Relaxed point defects in Sc5Ti4Pt18 (F-43m)

Each is one defect in a periodic cell, named by the atoms that it adds and removes. Nearby atoms may have rearranged, and its site needn't be the most stable one. Unless it was free, the lattice is the bulk crystal's, which may come from another functional.

One interstitial H atom (HPt18Sc5Ti4), relaxed in r2SCAN with the lattice free:
28
Lattice="6.0041 0 -6.0041 -6.0041 -6.0041 0 0 6.0041 -6.0041" pbc="T T T"
H 3.009 3.005 -9.015
Pt 0.007 0.003 -8.061
Ti 1.944 -1.934 -7.951
Ti -1.93 1.94 -7.951
Sc -1.88 -1.883 -7.9
Sc 1.893 1.89 -7.9
Pt -2.022 -3.972 -5.975
Pt -3.968 -2.026 -5.975
Pt 0.007 -2.044 -6.013
Pt -2.041 0.003 -6.013
Pt 2.054 0.003 -6.013
Pt 0.007 2.051 -6.013
Ti -1.93 -1.934 -4.076
Sc 1.893 -1.883 -4.127
Sc -1.88 1.89 -4.127
Ti 1.944 1.94 -4.076
Pt -2.022 -5.962 -3.985
Pt -0.032 -3.972 -3.985
Pt -5.959 -2.026 -3.985
Pt -3.968 -0.035 -3.985
Pt 0.007 0.003 -3.966
Pt -3.968 -5.962 -2.038
Pt -5.959 -3.972 -2.038
Pt -0.032 -2.026 -2.038
Pt -2.022 -0.035 -2.038
Pt -3.968 -3.972 -0.048
Pt -2.022 -2.026 -0.048
Sc 0.007 0.003 -0.009
